Relaxed structures: SbZr on amorphous ZrO2

The learned potential PET-MAD made the oxide and the electrode by melting and quenching. DFT then relaxed the atoms toward forces of 0.1 eV/Å.

A periodic stack of oxide and electrode (O84Sb23Zr65), relaxed in r2SCAN:
172
Lattice="10.5 0 0 0 10.5 0 0 0 25.744" pbc="T T T"
O 6.89 5.258 0.139
Zr 3.131 2.248 0.222
Zr 3.864 9.209 0.274
Zr 1.253 5.759 0.356
O 3.209 7.057 0.47
Zr 9.268 9.212 0.665
Zr 9.948 2.25 0.916
O 8.126 7.51 0.961
O 0.275 7.551 1.132
Zr 6.669 0.979 1.163
O 0.137 0.194 1.344
O 0.347 4.011 1.258
O 5.34 8.13 1.282
O 3.462 0.458 1.394
O 5.084 2.609 1.362
O 7.866 2.672 1.478
O 4.871 5.496 1.711
Zr 6.559 4.327 1.921
O 7.656 9.779 1.86
O 2.641 8.755 2.149
O 2.355 2.428 2.223
O 1.99 5.72 2.361
Zr 1.788 0.052 2.59
Zr 3.718 6.989 2.607
Zr 7.019 7.936 2.682
O 7.476 5.822 2.98
O 5.822 0.726 3.112
O 10.24 2.32 3.126
Zr 0.61 7.283 3.163
Zr 4.231 2.189 3.333
Zr 1.19 3.872 3.291
O 9.038 7.824 3.412
O 10.316 5.409 3.669
O 0.561 9.348 3.73
O 5.853 3.55 3.755
O 5.267 7.561 3.859
O 8.508 0.481 4.203
O 2.938 0.645 4.175
O 2.387 7.179 4.326
O 3.09 3.688 4.352
Zr 8.662 5.95 4.745
O 7.318 8.827 4.849
Zr 6.573 0.414 4.978
Zr 9.454 9.304 4.973
Zr 9.466 2.145 5.05
O 8.493 4.029 5.223
O 0.749 3.267 5.34
O 4.9 1.77 5.394
O 10.341 7.311 5.447
O 6.621 5.772 5.461
Zr 6.322 3.712 5.683
O 10.346 0.482 5.931
Zr 5.813 7.631 5.935
O 7.452 1.955 5.974
Zr 3.505 0.205 6.061
O 5.284 9.712 6.149
Zr 2.545 3.465 6.339
Zr 1.834 7.273 6.265
O 2.076 9.32 6.34
O 3.99 7.204 6.709
O 4.683 4.114 6.889
O 2.253 5.368 6.877
O 2.395 1.515 7.056
Zr 0.775 10.456 7.712
Zr 4.168 5.689 8.11
Sb 7.439 6.829 8.332
Sb 0.249 7.63 8.81
Sb 8.45 10.325 8.846
Sb 10.318 2.077 9.34
Sb 2.851 9.394 9.566
Sb 2.438 3.877 9.686
Zr 5.957 8.909 9.736
Sb 4.992 1.115 10.237
Zr 1.941 6.51 10.914
Sb 4.793 6.498 10.999
Zr 0.214 9.77 10.977
Zr 7.767 1.436 11.188
Zr 9.238 6.925 11.222
Sb 7.529 4.445 11.25
Zr 10.359 3.888 11.5
Zr 2.296 1.539 11.595
Zr 4.844 3.59 11.887
Zr 3.875 9.121 12.18
Sb 7.232 9.163 12.279
Sb 10.121 1.213 13.038
Sb 2.192 4.233 12.998
Sb 1.112 7.997 13.156
Zr 6.628 6.497 13.362
Sb 4.788 1.004 13.514
Zr 7.967 3.011 13.942
Sb 9.417 5.603 13.95
Zr 3.618 6.529 13.919
Zr 9.038 8.63 14.449
Zr 2.027 10.36 14.6
Sb 5.63 4.291 14.839
Zr 0.374 3.204 15.009
Zr 3.286 2.778 15.224
Zr 5.247 9.013 15.233
Sb 7.468 0.509 15.569
Sb 7.311 7.262 16.413
Sb 2.742 7.804 16.482
Sb 10.214 10.439 16.465
Zr 10.412 6.669 16.761
Sb 3.943 0.493 17.017
Zr 4.743 5.786 17.079
Zr 6.417 2.673 17.221
Sb 9.134 3.847 17.258
Sb 1.938 4.531 17.272
Zr 1.537 1.702 17.966
O 5.23 3.929 18.283
O 10.07 7.64 18.63
O 5.043 6.502 19.002
Zr 10.095 9.637 19.27
O 1.273 0.076 19.529
O 6.956 2.114 19.463
O 6.525 9.186 19.615
O 2.748 2.252 19.676
O 4.819 0.808 19.823
O 8.197 5.87 19.829
Zr 6.699 7.268 19.905
Zr 4.808 2.904 20.012
Zr 8.153 3.764 20.085
O 1.55 5.871 20.178
Zr 10.098 6.436 20.307
Zr 3.55 6.496 20.392
Zr 3.12 10.412 20.434
Zr 1.581 3.771 20.453
O 8.753 10.364 20.549
Zr 6.661 0.368 20.661
O 10.014 4.311 20.84
O 2.798 8.38 20.83
O 6.333 4.343 20.879
O 3.571 4.298 21.003
O 0.048 8.447 21.089
O 5.321 7.144 21.401
O 7.73 7.927 21.766
O 5.573 2.136 21.895
O 2.552 0.907 22.045
O 4.886 10.035 22.046
O 8.299 2.905 22.168
O 3.143 6.312 22.343
O 10.338 6.383 22.407
Zr 9.166 9.163 22.456
O 1.298 3.643 22.603
Zr 1.572 7.531 22.622
Zr 5.851 8.389 22.845
O 7.27 10.345 22.806
Zr 6.376 3.95 22.885
O 9.959 0.534 23.01
Zr 9.826 4.37 23.116
O 7.926 5.195 23.277
Zr 2.941 4.59 23.502
Zr 1.43 0.657 23.636
Zr 4.911 1.009 23.552
O 1.196 9.166 23.655
Zr 8.321 1.509 23.782
O 4.955 5.086 23.859
O 3.761 2.643 23.963
O 1.77 6.195 24.193
O 6.498 2.334 24.254
O 4.32 8.214 24.255
O 6.574 7.356 24.389
O 9.092 8.503 24.46
O 9.484 2.925 24.61
O 3.224 0.273 24.653
O 10.003 5.441 24.923
Zr 8.304 6.502 24.984
O 1.226 1.814 25.35
O 5.602 0.091 25.409
Zr 5.072 6.395 25.48
O 2.723 4.294 25.57
O 8.511 0.644 25.657

A periodic stack of oxide and electrode (O84Sb23Zr65), relaxed in r2SCAN:
172
Lattice="10.5 0 0 0 10.5 0 0 0 26.1499" pbc="T T T"
Zr 6.992 5.517 0.042
Zr 2.208 3.294 0.107
O 8.36 9.823 0.054
O 3.153 1.409 0.216
Zr 9.519 3.246 0.498
O 0.665 4.712 0.792
O 3.017 6.419 1.074
O 0.292 7.228 1.349
O 5.869 1.478 1.363
O 8.273 1.874 1.356
O 0.55 2.211 1.359
O 8.483 4.82 1.442
Zr 9.242 8.697 1.433
Zr 2.211 8.465 1.494
O 5.899 5.27 1.745
O 0.62 9.73 1.804
O 3.476 3.515 1.859
O 3.7 9.884 2.12
Zr 3.969 1.523 2.193
O 8.158 7.424 2.621
Zr 3.929 5.425 2.656
Zr 0.316 5.728 2.805
Zr 0.077 0.901 2.918
O 8.805 10.079 2.898
Zr 7.162 1.292 3.008
Zr 7.446 5.278 3.201
O 6.346 9.785 3.3
O 2.204 1.326 3.404
O 2.676 7.777 3.359
O 1.987 5.094 3.64
O 5.156 6.882 3.606
O 6.806 3.425 3.709
O 9.022 1.964 3.841
O 5.151 1.455 3.888
O 9.415 4.878 3.905
Zr 4.521 8.93 3.853
O 0.052 7.232 4.302
Zr 7.639 8.593 4.33
O 4.343 4.574 4.581
O 0.305 0.538 4.963
O 7.566 6.453 4.976
O 3.159 9.671 5.13
Zr 2.232 1.006 5.348
Zr 1.797 7.704 5.349
Zr 5.556 2.913 5.351
O 5.849 8.434 5.437
O 1.024 2.903 5.638
Zr 2.435 4.34 5.691
Zr 5.388 6.428 5.737
O 8.51 9.743 5.666
Zr 9.427 2.127 5.831
O 3.583 2.456 5.94
Zr 9.514 5.868 5.899
O 3.436 6.672 5.923
O 7.295 2.221 6.207
O 1.034 5.79 6.173
O 6.085 4.61 6.411
O 9.143 4.01 6.577
O 1.089 9.006 6.646
O 9.274 7.43 7.197
Zr 9.75 9.457 7.152
O 9.873 1.048 7.563
Zr 7.398 4.012 7.839
Sb 3.171 4.296 8.801
Sb 6.066 6.565 8.802
Zr 8.889 6.796 9.183
Sb 1.166 6.779 9.378
Zr 9.715 1.33 9.608
Sb 7.929 9.586 9.6
Sb 5.529 2.717 9.694
Sb 4.285 9.664 10.189
Sb 8.878 3.95 10.26
Zr 3.742 6.825 10.326
Zr 1.099 4.046 10.745
Sb 1.89 1.142 10.849
Zr 0.058 9.187 11.089
Zr 6.514 5.102 11.298
Zr 6.46 8.068 11.655
Zr 6.268 0.627 11.836
Zr 3.805 3.505 11.933
Zr 1.365 6.675 12.314
Sb 8.976 6.787 12.381
Sb 9.104 0.903 12.491
Zr 2.979 9.181 12.85
Zr 9.085 3.842 13.169
Sb 4.371 6.376 13.159
Zr 1.082 1.347 13.769
Sb 1.373 4.244 13.835
Sb 4.103 1.195 13.859
Sb 6.318 3.627 13.86
Zr 9.848 9.029 14.139
Sb 6.585 9.328 14.344
Zr 7.269 6.413 14.704
Zr 7.872 1.409 15.025
Zr 3.853 3.828 15.201
Zr 2.19 6.844 15.194
Sb 2.033 9.666 15.68
Sb 8.823 4.23 16.12
Sb 10.072 7.112 16.444
Sb 10.302 0.823 16.619
Zr 4.72 10.044 16.778
Zr 8.062 9.117 16.915
Zr 1.162 4.039 17.012
Sb 3.812 5.905 17.254
Zr 6.043 3.904 17.503
Sb 6.53 6.79 17.534
Sb 3.436 2.187 17.576
Sb 6.914 1.153 17.795
O 4.407 9.428 18.735
O 1.042 4.813 18.932
O 8.265 8.928 18.991
O 1.574 8.176 19.461
O 5.764 3.765 19.603
O 8.721 3.578 19.672
Zr 6.31 9.049 19.698
Zr 2.43 6.256 19.777
Zr 10.039 8.55 19.773
O 9.434 6.523 20.256
Zr 3.02 9.469 20.303
O 10.122 10.479 20.313
Zr 4.085 2.889 20.407
Zr 10.154 4.618 20.407
O 2.903 1.07 20.651
O 3.752 7.427 20.724
O 3.166 4.605 20.782
Zr 7.243 3.341 21.04
O 6.605 7.49 20.995
O 7.24 10.341 21.093
O 4.832 9.536 21.339
O 5.572 2.055 21.62
O 1.329 6.178 21.669
O 0.715 3.462 21.903
O 9.539 8.527 21.875
Zr 9.112 0.105 21.988
O 1.72 9.569 21.964
O 8.819 4.623 22.098
Zr 8.394 6.704 22.121
O 8.279 2.051 22.276
O 6.289 4.457 22.392
Zr 5.006 7.49 22.412
Zr 1.979 1.195 22.483
Zr 5.934 0.27 22.621
O 3.339 2.916 22.675
Zr 2.227 4.659 22.821
O 0.044 1.092 23.07
Zr 1.109 7.89 23.137
O 4.219 5.623 23.266
Zr 9.688 3.103 23.457
O 9.826 6.676 23.52
O 6.954 7.121 23.464
O 3.127 7.79 23.49
O 3.341 0.418 23.62
O 7.648 10.181 23.727
Zr 5.169 3.587 23.756
O 5.315 9.086 23.774
O 5.667 1.496 24.4
O 1.646 5.898 24.421
O 1.097 3.15 24.528
O 9.262 4.589 25.01
O 0.609 8.245 25.027
Zr 7.051 8.566 24.958
O 8.843 2.086 25.057
O 6.488 3.917 25.237
O 3.629 4.267 25.206
Zr 3.594 6.579 25.163
Zr 4.09 10.353 25.338
Zr 10.371 6.324 25.489
O 5.581 6.907 25.631
Zr 7.223 1.057 25.848
O 3.222 8.637 25.913
O 8.392 7.186 25.991
O 5.914 9.87 26.049

A periodic stack of oxide and electrode (O84Sb23Zr65), relaxed in r2SCAN:
172
Lattice="10.5 0 0 0 10.5 0 0 0 27.0564" pbc="T T T"
O 3.05 1.983 0.132
Zr 4.702 0.555 0.172
Zr 4.098 3.909 0.22
Zr 7.765 2.062 0.317
O 9.568 3.156 0.346
O 5.736 5.189 0.262
Zr 7.758 9.335 0.315
O 1.721 7.976 0.549
O 5.679 2.434 0.557
O 1.059 0.488 0.993
O 2.861 5.351 0.963
O 9.676 8.649 1.114
O 8.838 0.496 1.183
O 8.051 5.867 1.264
O 3.589 10.039 1.529
O 6.263 0.234 1.667
O 0.275 5.673 1.721
O 1.27 3.075 1.809
Zr 6.086 6.51 1.776
O 4.564 7.81 1.961
O 7.206 8.242 2.099
O 7.696 2.915 2.194
Zr 2.779 1.407 2.3
O 3.904 3.382 2.356
Zr 9.71 3.588 2.446
Zr 2.459 8.458 2.361
Zr 9.3 7.013 2.519
Zr 10.168 10.38 2.633
Zr 5.761 2.15 2.813
Zr 2.244 4.68 2.902
Zr 5.4 9.359 3.001
O 2.455 6.664 3.33
O 0.379 8.305 3.305
O 1.785 10.278 3.309
O 10.131 1.8 3.443
O 8.879 5.114 3.489
O 4.466 0.668 3.705
O 6.091 6.092 3.664
O 0.57 4.164 4.147
O 3.709 8.728 4.227
O 9.123 9.91 4.313
O 2.466 2.094 4.415
O 7.118 1.374 4.454
O 5.489 3.338 4.499
O 8.863 7.234 4.711
O 6.447 8.895 4.714
O 3.044 4.828 4.866
Zr 2.85 10.423 5.181
Zr 9.608 5.314 5.332
Zr 2.875 6.927 5.307
Zr 0.53 2.287 5.355
Zr 6.509 6.825 5.429
Zr 10.475 8.613 5.438
Zr 7.607 10.29 5.632
O 0.816 0.337 5.684
Zr 3.79 3.176 5.722
Zr 7.096 3.063 5.782
O 9.257 3.249 5.816
O 0.678 6.573 5.763
O 7.562 5.183 6.028
O 4.675 6.638 6.068
O 2.012 8.688 6.055
O 3.92 1.115 6.504
O 1.887 3.166 6.82
O 9.056 9.18 6.818
O 7.288 1.372 6.987
O 5.411 3.207 7.016
Zr 5.42 1.285 7.916
Sb 5.801 8.906 8.102
Sb 10.139 1.106 8.824
Zr 8.646 9.037 8.847
Zr 1.819 3.227 8.86
Sb 7.706 6.473 9.665
Sb 2.866 5.764 9.903
Sb 9.72 3.685 10.017
Zr 3.41 8.784 9.99
Sb 3.661 1.229 10.105
Sb 6.32 3.032 10.393
Zr 0.073 6.35 10.568
Sb 0.425 9.167 10.896
Zr 5.386 5.769 11.338
Zr 8.497 1.122 11.42
Zr 1.198 1.408 11.363
Zr 7.898 8.348 11.903
Zr 8.133 4.734 12.265
Sb 4.914 8.624 12.415
Zr 2.281 7.239 12.483
Zr 5.306 1.373 12.571
Zr 2.735 4.142 12.818
Sb 10.169 2.924 13.28
Sb 9.923 6.88 13.379
Sb 5.676 4.108 13.803
Zr 0.065 10.212 13.797
Sb 7.551 10.352 13.923
Sb 2.671 1.279 14.059
Zr 4.537 6.637 14.609
Zr 7.822 2.437 15.026
Sb 2.423 8.651 15.052
Zr 1.414 5.759 15.234
Zr 5.033 10.095 15.365
Zr 8.717 7.924 15.788
Zr 0.617 2.476 15.978
Zr 3.685 3.226 15.986
Sb 9.194 4.678 16.359
Sb 9.533 0.149 16.535
Sb 6.042 7.848 16.988
Sb 5.925 1.81 17.102
Sb 3.737 5.763 17.295
Sb 0.782 7.889 17.31
Zr 6.584 4.741 17.718
Zr 1.148 5.099 18.335
Sb 2.058 2.35 18.37
Sb 8.913 6.525 18.836
O 6.577 3.991 19.645
O 1.679 5.952 20.104
O 5.034 1.09 20.357
O 2.897 9.491 20.46
O 3.955 4.396 20.582
O 6.891 9.317 20.82
O 10.351 8.323 20.871
Zr 4.88 9.698 20.948
Zr 5.162 2.931 20.953
Zr 7.848 4.872 20.989
O 0.88 1.285 21.319
Zr 3.377 6.13 21.298
Zr 1.19 9.791 21.325
O 9.773 4.372 21.42
O 4.741 7.556 21.5
Zr 0.291 6.302 21.569
O 7.16 6.552 21.749
Zr 8.374 8.445 21.691
Zr 0.493 2.908 22.332
O 6.675 3.64 22.308
O 1.962 7.357 22.458
O 1.612 4.76 22.561
O 9.435 9.925 22.762
O 4.36 2.475 22.869
O 4.616 10.22 22.889
O 9.487 6.944 22.982
O 4.263 5.505 23.11
O 1.948 9.908 23.172
Zr 5.857 6.779 23.305
O 9.563 2.379 23.51
O 7.012 1.018 23.619
O 7.294 8.5 23.671
Zr 3.156 0.892 23.877
O 1.914 2.489 23.898
Zr 6.063 2.751 24.101
Zr 8.982 0.638 24.241
Zr 2.839 4.418 24.213
Zr 2.58 8.122 24.281
O 4.659 8.084 24.352
O 7.192 5.848 24.513
Zr 5.933 9.824 24.544
Zr 9.077 7.493 24.862
O 4.809 1.063 25.125
O 2.612 6.229 25.186
O 4.49 3.75 25.254
O 0.7 7.861 25.266
O 2.59 9.896 25.544
O 0.165 0.974 25.617
O 9.259 9.398 25.639
O 7.376 3.317 25.683
O 7.462 0.531 26.004
O 9.733 5.824 25.962
O 1.712 4.082 26.059
Zr 7.726 5.27 26.374
O 7.656 7.499 26.388
O 5.705 9.358 26.51
Zr 0.673 9.595 26.519
Zr 1.199 6.111 26.794
Zr 0.936 2.373 26.863

A periodic stack of oxide and electrode (O84Sb23Zr65), relaxed in r2SCAN:
172
Lattice="10.5 0 0 0 10.5 0 0 0 25.5957" pbc="T T T"
O 8.492 2.526 0.042
Zr 7.199 8.484 0.011
Zr 6.535 1.52 0.064
Zr 3.925 6.168 0.124
O 8.008 10.3 0.193
Zr 3.865 9.615 0.333
O 2.125 5.619 0.637
O 0.154 3.514 1.104
O 8.167 6.993 1.109
O 10.234 0.832 1.224
O 10.447 8.694 1.325
O 3.334 7.915 1.414
O 2.506 0.113 1.503
O 4.958 0.828 1.459
O 5.704 8.761 1.665
O 2.798 3.265 1.783
O 0.055 6.194 1.835
O 7.776 4.284 1.876
O 5.003 5.848 1.944
Zr 9.118 2.427 2.059
O 7.271 1.504 2.16
Zr 1.4 4.629 2.331
Zr 0.743 10.237 2.537
Zr 3.507 1.709 2.657
Zr 9.305 7.433 2.852
Zr 6.459 10.263 2.913
Zr 6.317 4.775 3.148
Zr 4.308 7.463 3.136
O 8.235 9.255 3.103
O 9.887 1.053 3.646
O 10.156 3.608 3.558
O 2.617 6.165 3.614
O 4.913 3.276 3.651
O 7.754 6.235 3.838
O 1.967 0.975 3.869
O 4.826 0.645 4.098
O 0.186 8.867 4.083
O 5.675 8.643 4.3
O 2.107 3.626 4.391
O 7.393 3.585 4.548
O 10.365 6.283 4.478
O 5.189 5.973 4.626
O 3.08 8.594 4.644
O 7.305 0.596 4.806
Zr 0.62 2.231 4.87
Zr 9.063 4.774 4.988
Zr 9.019 10.063 5.021
Zr 5.974 2.184 5.122
Zr 1.537 7.28 5.116
Zr 3.563 4.698 5.254
Zr 6.773 7.203 5.703
Zr 4.501 9.691 5.73
O 8.304 8.401 5.777
O 10.171 0.812 6.214
O 9.969 3.438 6.189
O 2.587 6.054 6.246
O 4.774 3.441 6.338
O 7.977 5.675 6.431
O 5.211 0.922 6.606
O 5.46 8.317 6.852
Zr 9.766 2.052 7.831
Zr 4.696 2.196 8.106
Sb 1.929 3.054 8.265
Zr 8.399 6.069 8.341
Sb 0.474 7.458 8.317
Sb 7.27 3.321 8.58
Sb 3.523 10.043 8.752
Zr 5.782 7.932 8.94
Sb 7.568 10.475 8.895
Sb 3.623 5.838 9.485
Sb 0.077 0.129 9.79
Zr 0.93 5.066 10.186
Zr 9.057 8.247 10.58
Zr 6.119 4.991 10.686
Zr 2.401 8.393 10.731
Zr 2.594 1.511 10.795
Sb 8.819 5.162 11.039
Zr 8.42 1.958 11.098
Zr 5.696 10.328 11.059
Sb 4.957 2.757 12.032
Sb 5.08 7.383 12.054
Zr 2.914 5.119 12.421
Sb 0.646 2.975 12.486
Sb 0.503 7.162 12.604
Zr 0.655 10.307 12.615
Sb 8.047 10.027 12.892
Sb 3.631 10.326 13.059
Zr 7.951 6.797 13.243
Sb 7.781 3.849 13.66
Zr 2.793 7.845 14.245
Zr 2.807 2.333 14.296
Zr 6.014 1.398 14.449
Zr 5.407 5.434 14.379
Zr 5.898 8.732 14.547
Zr 9.509 1.646 14.617
Zr 10.45 5.096 14.71
Zr 9.774 8.691 14.925
Sb 1.314 0.102 15.62
Sb 2.816 4.962 15.62
Sb 7.629 6.835 16.235
Sb 4.205 10.167 16.457
Sb 7.789 10.442 16.479
Sb 6.219 3.538 16.568
Sb 1.171 7.156 16.592
Sb 9.296 3.495 16.943
Zr 4.191 7.344 17.253
O 5.342 6.301 18.605
O 0.629 9.272 19.034
O 0.416 5.984 19.324
O 3.233 7.687 19.253
O 3.042 0.583 19.371
O 1.212 2.322 19.356
Zr 7.7 10.1 19.445
Zr 6.848 3.398 19.48
O 5.953 8.961 19.475
O 4.758 3.672 19.698
O 7.066 1.476 19.803
Zr 0.211 4.055 19.768
O 7.79 5.199 19.916
Zr 6.904 6.995 19.906
Zr 3.853 5.712 19.957
Zr 0.938 0.409 20.101
Zr 1.057 7.686 20.096
O 8.467 8.321 20.069
Zr 4.038 9.535 20.183
Zr 3.276 2.372 20.402
O 2.306 4.33 20.433
O 9.422 0.396 20.518
O 8.995 3.16 20.532
O 5.365 6.143 21.177
O 2.177 9.361 21.193
O 4.531 0.781 21.424
O 2.619 6.671 21.527
O 7.185 10.144 21.626
O 1.8 1.49 21.738
O 6.751 3.341 21.661
O 0.068 4.854 21.801
Zr 8.227 1.56 21.896
O 0.113 8.087 21.898
Zr 8.429 4.737 21.988
O 7.669 6.835 21.958
O 4.602 8.606 22.068
O 3.614 3.282 22.333
Zr 8.722 8.706 22.325
Zr 1.999 4.952 22.563
Zr 5.485 10.32 22.977
O 9.073 3.033 23.078
Zr 5.678 6.881 23.102
Zr 2.327 8.344 23.062
O 9.228 0.036 23.194
Zr 5.448 3.453 23.385
O 6.757 1.519 23.497
O 6.993 4.997 23.516
Zr 2.554 1.714 23.579
O 6.79 8.568 23.556
O 4.285 5.301 23.792
O 1.517 6.502 23.851
O 3.225 10.196 23.899
O 1.654 3.607 24.035
O 4.458 1.915 24.37
O 0.735 1.287 24.479
O 3.947 7.814 24.475
O 9.146 8.159 24.49
Zr 10.278 3.153 24.732
O 1.138 8.85 24.675
O 9.516 5.268 24.812
O 5.636 10.099 25.033
Zr 10.023 10.164 25.066
O 6.141 6.614 25.202
O 6.085 3.575 25.437
Zr 0.231 6.972 25.459
Zr 7.6 5.124 25.583

A periodic stack of oxide and electrode (O84Sb23Zr65), relaxed in r2SCAN:
172
Lattice="10.5 0 0 0 10.5 0 0 0 26.6599" pbc="T T T"
Zr 2.371 2.63 0.135
Zr 9.797 0.116 0.176
Zr 2.015 7.708 0.206
Zr 7.614 7.96 0.264
Zr 7.591 3.157 0.461
Zr 10.052 5.469 0.567
O 3.566 1.072 0.826
O 6.245 9.908 0.75
O 0.892 1.299 1.148
O 3.66 6.466 1.073
O 1.032 3.948 1.244
O 3.611 3.883 1.328
O 6.157 1.933 1.43
O 3.091 9.025 1.39
O 8.771 1.537 1.454
O 6.182 4.509 1.47
O 6.319 7.25 1.65
O 8.72 9.377 1.577
O 0.964 6.649 1.69
O 8.888 6.861 1.715
O 8.78 4.249 1.962
Zr 7.134 0.22 2.339
Zr 2.438 0.293 2.441
Zr 2.39 5.193 2.481
Zr 4.499 7.982 2.459
Zr 10.331 2.644 2.614
Zr 7.304 5.764 2.843
Zr 5.234 3.166 2.969
Zr 9.679 8.261 3.248
O 0.88 9.314 3.183
O 3.933 1.557 3.291
O 5.855 9.387 3.385
O 1.276 1.594 3.626
O 3.03 6.96 3.618
O 0.722 4.424 3.679
O 3.826 4.473 3.778
O 5.6 6.883 3.91
O 3.423 9.599 3.935
O 6.373 1.486 3.982
O 6.577 4.34 4.101
O 8.186 7.081 4.18
O 8.365 9.673 4.165
O 9.338 1.964 4.305
O 0.36 7.18 4.799
Zr 4.673 0.474 4.867
Zr 6.78 8.302 4.976
Zr 2.015 8.424 5.012
Zr 4.287 6.027 5.281
Zr 0.353 5.128 5.496
Zr 7.868 1.088 5.605
Zr 0.515 1.303 5.583
O 8.921 4.924 5.743
O 1.47 10.075 5.862
O 6.288 10.114 5.925
O 2.411 5.348 5.993
O 3.654 1.668 6.057
O 3.713 7.84 6.147
O 1.062 3.138 6.257
O 4.872 4.373 6.31
O 6.157 6.781 6.354
O 7.115 2.629 6.533
Zr 7.078 4.569 6.497
O 9.461 0.706 6.634
Zr 3.096 3.468 6.687
Zr 5.004 7.764 8.093
Sb 8.885 4.38 8.992
Sb 2.795 9.382 9.069
Sb 0.441 6.406 9.175
Sb 7.154 9.026 9.312
Sb 5.785 5.144 9.38
Sb 3.203 3.549 9.509
Sb 10.214 1.081 10.3
Zr 3.066 6.729 10.53
Zr 0.583 3.719 10.593
Zr 0.205 8.869 10.557
Zr 2.755 1.139 11.088
Zr 4.855 9.481 11.192
Zr 6.099 7.074 11.421
Zr 7.543 4.262 11.616
Zr 8.002 10.223 11.785
Sb 5.966 1.819 11.864
Zr 4.27 4.23 12.12
Sb 8.813 7.373 12.274
Zr 0.912 6.15 12.635
Sb 2.16 9.075 12.622
Zr 0.246 0.917 13.222
Sb 9.867 3.648 13.159
Sb 2.677 2.453 13.687
Sb 6.168 5.458 13.948
Zr 3.876 7.311 14.035
Zr 4.883 0.364 14.202
Zr 10.299 8.64 14.407
Sb 8.066 0.237 14.602
Zr 6.965 8.189 14.558
Zr 7.343 2.953 14.697
Zr 9.069 5.769 14.865
Sb 1.54 6.068 15.474
Zr 3.942 4.233 15.592
Zr 0.712 3.306 15.741
Sb 0.417 0.451 16.206
Sb 3.079 9.301 16.187
Sb 5.461 1.602 16.795
Sb 5.389 7.245 16.777
Sb 8.824 7.963 16.926
Sb 8.719 3.91 17.157
Zr 2.762 1.201 17.699
Sb 5.917 4.271 17.773
Zr 2.87 6.917 17.916
Sb 2.316 4.037 18.12
Zr 10.36 6.004 18.142
O 2.359 0.751 19.533
O 3.001 7.023 19.925
O 10.142 6.362 20.241
O 6.679 0.705 20.329
O 10 1.367 20.578
O 4.388 4.639 20.609
O 8.252 3.896 20.714
O 6.708 6.656 20.736
O 1.009 9.039 20.702
O 4.648 9.536 20.77
Zr 1.381 1.874 20.877
O 0.953 3.939 20.924
Zr 8.124 1.81 20.965
Zr 6.257 4.762 21.044
Zr 2.605 5.248 20.964
Zr 2.873 8.63 21.325
Zr 10.078 8.088 21.577
Zr 6.255 8.396 21.562
O 8.315 9.074 21.625
Zr 5.124 0.88 21.699
O 3.375 1.995 21.728
Zr 9.735 4.905 21.667
O 6.276 2.685 21.84
O 1.664 6.872 22.27
O 4.437 7.63 22.477
O 9.053 6.522 22.73
O 2.654 9.961 22.815
O 2.954 4.512 22.932
O 6.293 10.139 22.857
O 1.082 1.921 22.988
O 8.336 1.428 23.054
O 6.195 4.94 23.106
O 0.331 4.703 23.396
O 10.258 9.234 23.369
O 8.526 3.955 23.52
O 6.829 7.796 23.553
Zr 8.259 9.939 23.604
Zr 3.035 2.554 23.694
O 4.964 1.672 23.811
Zr 6.687 2.906 23.88
Zr 1.888 5.86 24.067
Zr 7.641 5.982 24.183
Zr 10.21 2.94 24.317
Zr 1.462 10.026 24.379
Zr 4.761 7.795 24.46
O 2.462 8.121 24.841
O 3.772 5.983 25.044
O 10.211 0.925 25.081
O 1.594 3.495 25.125
O 2.57 1.068 25.159
O 4.792 9.568 25.287
O 7.003 1.723 25.602
O 4.155 3.213 25.646
O 6.699 4.301 25.562
O 8.351 9.454 25.606
O 6.108 6.848 25.75
O 0.949 6.154 25.869
O 8.697 6.454 25.904
Zr 5.121 0.779 26.143
O 9.408 3.629 26.134
Zr 4.829 5 26.47
O 0.757 9.288 26.466
